Relaxed structures from a DFT study of the etch step HF(g) → F (on 1 Ti) + H (on 1 C) (HF breaking its H-F bond) on bare TiC(100)

They can include metastable forms and reference structures, such as a clean host or a free molecule. Learned potentials proposed many of the starting structures, and made any amorphous part.

A slab (C52FHTi52), relaxed in r2SCAN+rVV10 with the first 52 atoms held:
106
Lattice="11.0156 0 0 0 11.0156 0 0 0 22.5" pbc="T T F"
C 0 0 6
Ti 2.118 0.424 6
C 4.237 0.847 6
Ti 6.355 1.271 6
C 8.473 1.695 6
Ti 10.592 2.118 6
C 1.695 2.542 6
Ti 3.813 2.966 6
C 5.931 3.389 6
Ti 8.05 3.813 6
C 10.168 4.237 6
Ti 1.271 4.66 6
C 3.389 5.084 6
Ti 5.508 5.508 6
C 7.626 5.931 6
Ti 9.745 6.355 6
C 0.847 6.779 6
Ti 2.966 7.203 6
C 5.084 7.626 6
Ti 7.203 8.05 6
C 9.321 8.473 6
Ti 0.424 8.897 6
C 2.542 9.321 6
Ti 4.66 9.745 6
C 6.779 10.168 6
Ti 8.897 10.592 6
Ti 0 0 8.16
C 2.118 0.424 8.16
Ti 4.237 0.847 8.16
C 6.355 1.271 8.16
Ti 8.473 1.695 8.16
C 10.592 2.118 8.16
Ti 1.695 2.542 8.16
C 3.813 2.966 8.16
Ti 5.931 3.389 8.16
C 8.05 3.813 8.16
Ti 10.168 4.237 8.16
C 1.271 4.66 8.16
Ti 3.389 5.084 8.16
C 5.508 5.508 8.16
Ti 7.626 5.931 8.16
C 9.745 6.355 8.16
Ti 0.847 6.779 8.16
C 2.966 7.203 8.16
Ti 5.084 7.626 8.16
C 7.203 8.05 8.16
Ti 9.321 8.473 8.16
C 0.424 8.897 8.16
Ti 2.542 9.321 8.16
C 4.66 9.745 8.16
Ti 6.779 10.168 8.16
C 8.897 10.592 8.16
C 11.013 -0.001 10.323
Ti 2.12 0.424 10.295
C 4.236 0.847 10.318
Ti 6.355 1.272 10.297
C 8.474 1.694 10.322
Ti 10.592 2.12 10.297
C 1.695 2.543 10.318
Ti 3.813 2.966 10.297
C 5.931 3.389 10.319
Ti 8.05 3.814 10.297
C 10.168 4.237 10.32
Ti 1.271 4.661 10.297
C 3.39 5.084 10.318
Ti 5.507 5.508 10.296
C 7.627 5.931 10.32
Ti 9.744 6.358 10.301
C 0.847 6.778 10.319
Ti 2.967 7.202 10.296
C 5.083 7.625 10.316
Ti 7.208 8.049 10.305
C 9.321 8.473 10.328
Ti 0.419 8.894 10.304
C 2.544 9.32 10.317
Ti 4.658 9.744 10.295
C 6.781 10.168 10.323
Ti 8.899 10.585 10.31
Ti 0.012 0.006 12.394
Ti 4.236 0.848 12.398
Ti 8.472 1.701 12.4
Ti 1.696 2.544 12.398
Ti 5.93 3.39 12.398
Ti 10.169 4.238 12.4
Ti 3.39 5.085 12.399
Ti 7.622 5.929 12.399
Ti 0.853 6.777 12.399
Ti 5.085 7.626 12.396
Ti 2.541 9.319 12.397
Ti 6.765 10.169 12.394
C 2.119 0.426 12.498
C 6.35 1.274 12.499
C 10.595 2.123 12.499
C 3.813 2.967 12.5
C 8.049 3.815 12.501
C 1.272 4.661 12.499
C 5.507 5.507 12.499
C 9.746 6.352 12.506
C 2.966 7.201 12.499
C 7.19 8.043 12.488
Ti 9.326 8.449 12.459
C 0.438 8.896 12.491
C 4.66 9.746 12.498
C 8.893 10.613 12.524
H 9.03 9.916 14.132
F 9.192 9.104 14.681
